Relaxed crystal structures

Ti4Ni11Pt (C2/m), relaxed in r2SCAN:
{"group": "C2/m", "cell": {"a": 8.84, "b": 5.115, "c": 8.314, "beta": 89.95}, "sites": [["Ti", "2a", 0, 0, 0], ["Ti", "2c", 0, 0, 0.5], ["Ti", "4i", 0.3291, 0, 0.2557], ["Pt", "2b", 0, 0.5, 0], ["Ni", "2d", 0, 0.5, 0.5], ["Ni", "4e", 0.25, 0.25, 0], ["Ni", "4f", 0.25, 0.25, 0.5], ["Ni", "4i", 0.8287, 0, 0.2516], ["Ni", "8j", 0.0878, 0.2558, 0.2552]]}

Ti5PtB8 (Pmmm), relaxed in r2SCAN:
{"group": "Pmmm", "cell": {"a": 3.027, "b": 3.274, "c": 13.444}, "sites": [["Pt", "1a", 0, 0, 0], ["Ti", "2t", 0.5, 0.5, 0.1194], ["Ti", "2r", 0, 0.5, 0.3051], ["Ti", "1h", 0.5, 0.5, 0.5], ["B", "2q", 0, 0, 0.1738], ["B", "2s", 0.5, 0, 0.2407], ["B", "2s", 0.5, 0, 0.3708], ["B", "2q", 0, 0, 0.4354]]}

Ti3W2PtB8 (Pmmm), relaxed in r2SCAN:
{"group": "Pmmm", "cell": {"a": 3.035, "b": 3.203, "c": 13.762}, "sites": [["Pt", "1a", 0, 0, 0], ["W", "2t", 0.5, 0.5, 0.1265], ["Ti", "2r", 0, 0.5, 0.3086], ["Ti", "1h", 0.5, 0.5, 0.5], ["B", "2q", 0, 0, 0.1777], ["B", "2s", 0.5, 0, 0.2454], ["B", "2s", 0.5, 0, 0.3736], ["B", "2q", 0, 0, 0.4365]]}

Ti5PtB8 (P-6m2), relaxed in r2SCAN:
{"group": "P-6m2", "cell": {"a": 3.011, "c": 17.122}, "sites": [["Pt", "1c", "1/3", "2/3", 0], ["Ti", "2g", 0, 0, 0.1243], ["Ti", "2g", 0, 0, 0.3111], ["Ti", "1b", 0, 0, 0.5], ["B", "2h", "1/3", "2/3", 0.2169], ["B", "2i", "2/3", "1/3", 0.2155], ["B", "2h", "1/3", "2/3", 0.4057], ["B", "2i", "2/3", "1/3", 0.4055]]}

Ti3Mo4PtB8 (Pmmm), relaxed in r2SCAN:
{"group": "Pmmm", "cell": {"a": 3.072, "b": 3.19, "c": 16.734}, "sites": [["Pt", "1a", 0, 0, 0], ["Ti", "2t", 0.5, 0.5, 0.0974], ["Ti", "1c", 0, 0, 0.5], ["Mo", "2r", 0, 0.5, 0.2429], ["Mo", "2s", 0.5, 0, 0.3479], ["B", "2q", 0, 0, 0.1417], ["B", "2s", 0.5, 0, 0.1982], ["B", "2r", 0, 0.5, 0.3921], ["B", "2t", 0.5, 0.5, 0.4477]]}

Ti2PtB2 (Cmmm), relaxed in r2SCAN:
{"group": "Cmmm", "cell": {"a": 3.018, "b": 11.13, "c": 3.366}, "sites": [["Pt", "2a", 0, 0, 0], ["Ti", "4j", 0, 0.3557, 0.5], ["B", "4i", 0, 0.2082, 0]]}

ScTi10Pt2B18 (Cmmm), relaxed in r2SCAN:
{"group": "Cmmm", "cell": {"a": 3.019, "b": 61.169, "c": 3.214}, "sites": [["Sc", "2c", 0.5, 0, 0.5], ["Pt", "4i", 0, 0.0316, 0], ["Ti", "4j", 0, 0.4418, 0.5], ["Ti", "4j", 0, 0.0999, 0.5], ["Ti", "4j", 0, 0.3572, 0.5], ["Ti", "4j", 0, 0.1858, 0.5], ["Ti", "4j", 0, 0.2714, 0.5], ["B", "4i", 0, 0.0713, 0], ["B", "4i", 0, 0.4144, 0], ["B", "4i", 0, 0.3856, 0], ["B", "4i", 0, 0.1286, 0], ["B", "4i", 0, 0.1572, 0], ["B", "4i", 0, 0.3286, 0], ["B", "4i", 0, 0.3, 0], ["B", "4i", 0, 0.2143, 0], ["B", "4i", 0, 0.2429, 0]]}

Sc2Ti11Mo8Pt3B24 (Pmmm), relaxed in r2SCAN:
{"group": "Pmmm", "cell": {"a": 3.061, "b": 3.192, "c": 51.263}, "sites": [["Pt", "1a", 0, 0, 0], ["Sc", "2t", 0.5, 0.5, 0.0348], ["Pt", "2q", 0, 0, 0.0704], ["Ti", "2t", 0.5, 0.5, 0.1018], ["B", "2q", 0, 0, 0.1173], ["B", "2s", 0.5, 0, 0.1357], ["Mo", "2r", 0, 0.5, 0.1497], ["Ti", "2s", 0.5, 0, 0.1843], ["B", "2r", 0, 0.5, 0.1985], ["B", "2t", 0.5, 0.5, 0.218], ["Mo", "2q", 0, 0, 0.2319], ["Ti", "2t", 0.5, 0.5, 0.2662], ["B", "2q", 0, 0, 0.2803], ["B", "2s", 0.5, 0, 0.2995], ["Mo", "2r", 0, 0.5, 0.3141], ["Mo", "2s", 0.5, 0, 0.3481], ["B", "2r", 0, 0.5, 0.3626], ["B", "2t", 0.5, 0.5, 0.3808], ["Ti", "2q", 0, 0, 0.3975], ["B", "2t", 0.5, 0.5, 0.415], ["B", "2r", 0, 0.5, 0.4318], ["Ti", "2s", 0.5, 0, 0.4489], ["B", "2r", 0, 0.5, 0.466], ["B", "2t", 0.5, 0.5, 0.4829], ["Ti", "1c", 0, 0, 0.5]]}

Sc2Ti11Mo8Pt3B24 (Pmmm), relaxed in PBEsol:
{"group": "Pmmm", "cell": {"a": 3.049, "b": 3.167, "c": 51.028}, "sites": [["Pt", "1a", 0, 0, 0], ["Sc", "2t", 0.5, 0.5, 0.0347], ["Pt", "2q", 0, 0, 0.0702], ["Ti", "2t", 0.5, 0.5, 0.1016], ["B", "2q", 0, 0, 0.117], ["B", "2s", 0.5, 0, 0.1355], ["Mo", "2r", 0, 0.5, 0.1496], ["Ti", "2s", 0.5, 0, 0.184], ["B", "2r", 0, 0.5, 0.1981], ["B", "2t", 0.5, 0.5, 0.2177], ["Mo", "2q", 0, 0, 0.2317], ["Ti", "2t", 0.5, 0.5, 0.2659], ["B", "2q", 0, 0, 0.2799], ["B", "2s", 0.5, 0, 0.2992], ["Mo", "2r", 0, 0.5, 0.3138], ["Mo", "2s", 0.5, 0, 0.3478], ["B", "2r", 0, 0.5, 0.3624], ["B", "2t", 0.5, 0.5, 0.3806], ["Ti", "2q", 0, 0, 0.3974], ["B", "2t", 0.5, 0.5, 0.4148], ["B", "2r", 0, 0.5, 0.4317], ["Ti", "2s", 0.5, 0, 0.4489], ["B", "2r", 0, 0.5, 0.4659], ["B", "2t", 0.5, 0.5, 0.4829], ["Ti", "1c", 0, 0, 0.5]]}
